Relaxed structures from a DFT study of the etch step (*Ge)(*GeH)(*Si)Si(OH) + HBr(g) → (*Ge)(*GeH)(*Si)SiBr + H2O(g) (HBr replacing OH) on Si0.5Ge0.5(100), with OH on each dimer's Si and H on its Ge, on alternate sides of the row

They can include metastable forms, forms that only their symmetry keeps from distorting, and reference structures, such as a clean host or a free molecule. Many lattices were held, and may come from another functional. Learned potentials proposed many of the starting structures, and made any amorphous part.

A slab (1 Br, 28 Ge, 25 H, 4 O and 28 Si atoms), relaxed in r2SCAN+rVV10 with the first 32 atoms held:
86
Lattice="11.0667 0 0 0 11.0667 0 0 0 27.5" pbc="T T F"
H 3.598 0.842 6.015
H 9.121 0.841 6.005
H 4.704 1.916 6.021
H 10.257 1.954 6.036
H 0.807 3.582 6.037
H 6.372 3.599 6.017
H 1.93 4.685 6.029
H 7.483 4.721 6.046
H 9.133 6.326 6.044
H 3.584 6.371 6
H 4.724 7.489 6.036
H 10.237 7.505 6.044
H 0.831 9.102 6.049
H 6.342 9.119 6.042
H 1.928 10.234 6.017
H 7.467 10.225 6.018
Ge 2.767 0 6.959
Ge 8.3 0 6.959
Si 0 2.767 6.959
Ge 5.533 2.767 6.959
Ge 2.767 5.533 6.959
Si 8.3 5.533 6.959
Si 0 8.3 6.959
Si 5.533 8.3 6.959
Si 1.383 1.383 8.343
Ge 6.917 1.383 8.343
Si 4.15 4.15 8.343
Ge 9.683 4.15 8.343
Si 1.383 6.917 8.343
Si 6.917 6.917 8.343
Ge 4.15 9.683 8.343
Ge 9.683 9.683 8.343
Si 2.722 2.809 9.67
Si 0.046 5.52 9.708
Ge 5.535 5.535 9.726
Ge 2.755 8.28 9.748
Si 8.254 8.301 9.69
Si 5.548 11.044 9.718
Ge 0.006 0.038 9.765
Ge 8.334 2.739 9.79
Ge 4.103 1.375 10.985
Ge 9.656 6.905 11.005
Si 1.368 4.132 11.126
Si 6.941 4.169 11.067
Si 1.401 9.697 11.076
Si 9.718 1.39 11.227
Ge 4.175 6.93 11.23
Ge 6.897 9.654 11.176
Ge 5.531 2.77 12.353
Si 8.261 5.553 12.39
Ge 11.053 8.323 12.393
Si 2.778 11.042 12.385
Si 0.042 2.76 12.557
Ge 2.727 5.509 12.607
Ge 8.344 11.04 12.629
Si 5.536 8.306 12.679
Si 1.439 1.286 13.809
Ge 9.668 4.243 13.837
Ge 6.829 1.417 13.91
Ge 4.206 4.077 13.931
Si 6.987 6.862 13.907
Si 9.764 9.604 13.942
Si 4.085 9.761 13.889
Ge 1.31 6.99 13.958
Si 4.984 0.483 15.111
Ge 3.234 2.191 15.131
Ge 7.815 3.291 15.118
Si 6.084 5.019 15.082
Si 0.474 10.615 15.093
Si 10.562 6.035 15.159
Ge 8.82 7.763 15.167
Ge 2.248 8.9 15.165
O 5.613 8.433 16.148
O 11.048 0.018 16.609
H 2.821 2.53 16.585
H 8.17 2.976 16.595
H 8.443 8.118 16.619
H 2.619 8.558 16.624
H 5.611 9.273 16.636
O 5.371 0.029 16.681
O 11.035 5.593 16.686
H 5.461 7.735 16.796
H 0.617 0.523 17.126
H 5.911 0.654 17.175
H 10.353 5.232 17.261
Br 5.57 5.35 17.285

A slab (1 Br, 28 Ge, 25 H, 4 O and 28 Si atoms), relaxed in r2SCAN+rVV10 with the first 32 atoms held:
86
Lattice="11.0667 0 0 0 11.0667 0 0 0 27.5" pbc="T T F"
H 3.598 0.842 6.015
H 9.121 0.841 6.005
H 4.704 1.916 6.021
H 10.257 1.954 6.036
H 0.807 3.582 6.037
H 6.372 3.599 6.017
H 1.93 4.685 6.029
H 7.483 4.721 6.046
H 9.133 6.326 6.044
H 3.584 6.371 6
H 4.724 7.489 6.036
H 10.237 7.505 6.044
H 0.831 9.102 6.049
H 6.342 9.119 6.042
H 1.928 10.234 6.017
H 7.467 10.225 6.018
Ge 2.767 0 6.959
Ge 8.3 0 6.959
Si 0 2.767 6.959
Ge 5.533 2.767 6.959
Ge 2.767 5.533 6.959
Si 8.3 5.533 6.959
Si 0 8.3 6.959
Si 5.533 8.3 6.959
Si 1.383 1.383 8.343
Ge 6.917 1.383 8.343
Si 4.15 4.15 8.343
Ge 9.683 4.15 8.343
Si 1.383 6.917 8.343
Si 6.917 6.917 8.343
Ge 4.15 9.683 8.343
Ge 9.683 9.683 8.343
Si 2.723 2.809 9.672
Si 0.05 5.517 9.705
Ge 5.535 5.532 9.727
Ge 2.755 8.278 9.746
Si 8.253 8.304 9.688
Si 5.548 11.048 9.719
Ge 0.003 0.041 9.766
Ge 8.333 2.739 9.791
Ge 4.113 1.386 10.991
Ge 9.662 6.907 10.994
Si 1.367 4.129 11.127
Si 6.935 4.161 11.072
Si 1.4 9.696 11.07
Si 9.715 1.394 11.23
Ge 4.164 6.92 11.227
Ge 6.905 9.667 11.175
Ge 5.537 2.768 12.384
Si 8.275 5.547 12.369
Ge 11.049 8.326 12.388
Si 2.773 11.05 12.369
Si 0.04 2.761 12.562
Ge 2.724 5.494 12.613
Ge 8.339 11.059 12.644
Si 5.537 8.306 12.652
Si 1.446 1.286 13.81
Ge 9.649 4.235 13.844
Si 6.991 6.852 13.863
Ge 1.288 6.975 13.948
Si 9.766 9.613 13.938
Si 4.087 9.768 13.855
Ge 6.824 1.415 13.957
Ge 4.212 4.083 13.958
Ge 3.243 2.174 15.14
Si 6.089 5.052 15.106
Ge 2.257 8.882 15.132
Si 0.488 10.607 15.091
Si 4.986 0.438 15.155
Ge 7.803 3.302 15.153
Si 10.524 6.036 15.167
Ge 8.803 7.782 15.154
H 2.772 2.523 16.574
H 8.209 2.997 16.613
H 8.369 8.145 16.589
H 2.661 8.538 16.587
O 0.011 11.051 16.617
O 5.792 5.393 16.735
O 10.856 5.631 16.738
O 5.329 10.979 16.683
H 10.967 4.699 16.943
H 5.212 6.134 16.943
H 0.693 0.317 17.208
H 5.542 0.614 17.315
H 5.594 4.063 17.743
Br 5.439 2.878 18.604

A slab (1 Br, 28 Ge, 25 H, 4 O and 28 Si atoms), relaxed in r2SCAN+rVV10 with the first 32 atoms held:
86
Lattice="11.0667 0 0 0 11.0667 0 0 0 27.5" pbc="T T F"
H 3.598 0.842 6.015
H 9.121 0.841 6.005
H 4.704 1.916 6.021
H 10.257 1.954 6.036
H 0.807 3.582 6.037
H 6.372 3.599 6.017
H 1.93 4.685 6.029
H 7.483 4.721 6.046
H 9.133 6.326 6.044
H 3.584 6.371 6
H 4.724 7.489 6.036
H 10.237 7.505 6.044
H 0.831 9.102 6.049
H 6.342 9.119 6.042
H 1.928 10.234 6.017
H 7.467 10.225 6.018
Ge 2.767 0 6.959
Ge 8.3 0 6.959
Si 0 2.767 6.959
Ge 5.533 2.767 6.959
Ge 2.767 5.533 6.959
Si 8.3 5.533 6.959
Si 0 8.3 6.959
Si 5.533 8.3 6.959
Si 1.383 1.383 8.343
Ge 6.917 1.383 8.343
Si 4.15 4.15 8.343
Ge 9.683 4.15 8.343
Si 1.383 6.917 8.343
Si 6.917 6.917 8.343
Ge 4.15 9.683 8.343
Ge 9.683 9.683 8.343
Si 2.719 2.811 9.672
Si 0.052 5.516 9.705
Ge 5.536 5.53 9.727
Ge 2.753 8.278 9.746
Si 8.255 8.301 9.688
Si 5.547 11.05 9.718
Ge 0.002 0.042 9.765
Ge 8.333 2.74 9.791
Ge 4.108 1.387 10.99
Ge 9.665 6.903 10.995
Si 1.365 4.129 11.134
Si 6.936 4.161 11.073
Si 1.397 9.696 11.07
Si 9.721 1.399 11.231
Ge 4.16 6.914 11.227
Ge 6.904 9.666 11.169
Ge 5.526 2.778 12.383
Si 8.282 5.539 12.37
Ge 11.052 8.322 12.389
Si 2.767 11.052 12.37
Si 0.038 2.766 12.577
Ge 2.719 5.493 12.624
Si 5.534 8.303 12.642
Ge 8.342 11.059 12.631
Si 1.446 1.286 13.821
Si 6.987 6.848 13.845
Si 4.078 9.758 13.843
Ge 6.824 1.418 13.935
Ge 9.654 4.243 13.867
Si 9.763 9.612 13.929
Ge 4.204 4.081 13.976
Ge 1.286 6.977 13.96
Si 5.001 0.418 15.128
Si 6.09 5.059 15.104
Ge 8.785 7.787 15.142
Ge 2.252 8.887 15.14
Si 0.477 10.61 15.093
Ge 3.256 2.155 15.154
Ge 7.794 3.299 15.152
Si 10.53 6.052 15.19
H 2.817 2.487 16.603
H 8.168 2.967 16.616
H 8.335 8.173 16.567
H 2.668 8.546 16.591
O 5.372 10.91 16.639
O 11.049 11.061 16.609
O 5.822 5.452 16.73
O 10.981 5.642 16.72
H 5.197 6.164 16.912
H 0.589 0.534 17.125
H 5.923 0.399 17.199
H 10.257 5.531 17.358
H 7.1 5.5 17.807
Br 8.209 5.529 18.778

A slab (1 Br, 28 Ge, 23 H, 3 O and 28 Si atoms), relaxed in r2SCAN+rVV10 with the first 32 atoms held:
83
Lattice="11.0667 0 0 0 11.0667 0 0 0 27.5" pbc="T T F"
H 3.598 0.842 6.015
H 9.121 0.841 6.006
H 4.704 1.916 6.021
H 10.257 1.954 6.036
H 0.807 3.582 6.037
H 6.372 3.599 6.017
H 1.93 4.685 6.029
H 7.483 4.721 6.046
H 9.133 6.326 6.044
H 3.584 6.371 6
H 4.724 7.488 6.036
H 10.237 7.505 6.044
H 0.831 9.102 6.049
H 6.342 9.119 6.042
H 1.928 10.234 6.017
H 7.467 10.225 6.018
Ge 2.767 0 6.959
Ge 8.3 0 6.959
Si 0 2.767 6.959
Ge 5.533 2.767 6.959
Ge 2.767 5.533 6.959
Si 8.3 5.533 6.959
Si 0 8.3 6.959
Si 5.533 8.3 6.959
Si 1.383 1.383 8.343
Ge 6.917 1.383 8.343
Si 4.15 4.15 8.343
Ge 9.683 4.15 8.343
Si 1.383 6.917 8.343
Si 6.917 6.917 8.343
Ge 4.15 9.683 8.343
Ge 9.683 9.683 8.343
Si 2.721 2.809 9.675
Si 0.051 5.516 9.705
Ge 5.536 5.531 9.726
Ge 2.754 8.279 9.747
Si 8.254 8.303 9.691
Si 5.547 11.048 9.719
Ge 0.002 0.042 9.766
Ge 8.334 2.739 9.792
Ge 4.109 1.383 10.993
Ge 9.664 6.904 10.996
Si 1.364 4.13 11.134
Si 6.936 4.161 11.072
Si 1.398 9.699 11.072
Si 9.719 1.397 11.233
Ge 4.164 6.919 11.226
Ge 6.904 9.669 11.176
Ge 5.533 2.77 12.381
Si 8.279 5.542 12.372
Ge 11.051 8.326 12.387
Si 2.768 11.051 12.377
Si 0.039 2.764 12.578
Ge 2.721 5.499 12.616
Ge 8.342 11.061 12.642
Si 5.535 8.307 12.65
Si 1.447 1.29 13.828
Ge 9.64 4.23 13.865
Si 6.992 6.853 13.852
Si 9.764 9.61 13.933
Si 4.081 9.762 13.855
Ge 6.828 1.425 13.953
Ge 4.202 4.076 13.953
Ge 1.29 6.982 13.953
Si 4.997 0.429 15.139
Si 6.062 5.074 15.091
Ge 8.798 7.78 15.149
Ge 2.254 8.889 15.144
Si 0.478 10.609 15.095
Ge 3.256 2.169 15.156
Ge 7.78 3.319 15.176
Si 10.529 6.029 15.165
H 2.821 2.512 16.604
H 8.155 3.005 16.642
H 8.356 8.151 16.581
H 2.657 8.545 16.597
O 11.049 11.049 16.617
O 10.871 5.459 16.682
O 5.353 10.935 16.657
H 0.573 0.556 17.116
H 5.838 0.458 17.241
Br 5.517 5.715 17.182
H 0.183 6.08 17.311

A slab (1 Br, 28 Ge, 23 H, 3 O and 28 Si atoms), relaxed in r2SCAN+rVV10 with the first 32 atoms held:
83
Lattice="11.0667 0 0 0 11.0667 0 0 0 27.5" pbc="T T F"
H 3.598 0.842 6.015
H 9.121 0.841 6.005
H 4.704 1.916 6.021
H 10.257 1.954 6.036
H 0.807 3.582 6.037
H 6.372 3.599 6.017
H 1.93 4.685 6.029
H 7.483 4.721 6.046
H 9.133 6.326 6.044
H 3.584 6.371 6
H 4.724 7.489 6.036
H 10.237 7.505 6.044
H 0.831 9.102 6.049
H 6.342 9.119 6.042
H 1.928 10.234 6.017
H 7.467 10.225 6.018
Ge 2.767 0 6.959
Ge 8.3 0 6.959
Si 0 2.767 6.959
Ge 5.533 2.767 6.959
Ge 2.767 5.533 6.959
Si 8.3 5.533 6.959
Si 0 8.3 6.959
Si 5.533 8.3 6.959
Si 1.383 1.383 8.343
Ge 6.917 1.383 8.343
Si 4.15 4.15 8.343
Ge 9.683 4.15 8.343
Si 1.383 6.917 8.343
Si 6.917 6.917 8.343
Ge 4.15 9.683 8.343
Ge 9.683 9.683 8.343
Si 2.721 2.81 9.673
Si 0.051 5.516 9.704
Ge 5.534 5.531 9.726
Ge 2.754 8.278 9.746
Si 8.255 8.303 9.689
Si 5.547 11.048 9.717
Ge 0.003 0.041 9.766
Ge 8.334 2.738 9.79
Ge 4.109 1.382 10.99
Ge 9.666 6.905 10.994
Si 1.363 4.128 11.132
Si 6.936 4.16 11.07
Si 1.399 9.697 11.072
Si 9.72 1.396 11.231
Ge 4.162 6.918 11.227
Ge 6.904 9.667 11.172
Ge 5.532 2.77 12.377
Si 8.279 5.544 12.366
Ge 11.054 8.323 12.39
Si 2.77 11.051 12.376
Si 0.039 2.761 12.574
Ge 2.718 5.497 12.617
Si 5.532 8.308 12.648
Ge 8.346 11.056 12.637
Si 1.446 1.286 13.824
Si 6.99 6.853 13.845
Ge 6.827 1.417 13.941
Ge 9.651 4.241 13.855
Si 9.767 9.608 13.935
Si 4.079 9.761 13.857
Ge 4.2 4.073 13.953
Ge 1.297 6.985 13.96
Si 4.998 0.43 15.137
Ge 7.782 3.316 15.148
Si 6.065 5.069 15.081
Ge 8.789 7.779 15.145
Si 0.482 10.607 15.097
Ge 3.255 2.165 15.153
Si 10.537 6.047 15.167
Ge 2.258 8.887 15.155
H 2.82 2.51 16.599
H 8.158 3.011 16.621
H 8.347 8.151 16.576
H 2.669 8.539 16.602
O 11.049 11.063 16.613
O 11.007 5.621 16.697
O 5.365 10.949 16.657
H 0.617 0.484 17.147
H 5.865 0.474 17.228
Br 5.558 5.687 17.188
H 10.323 5.299 17.292
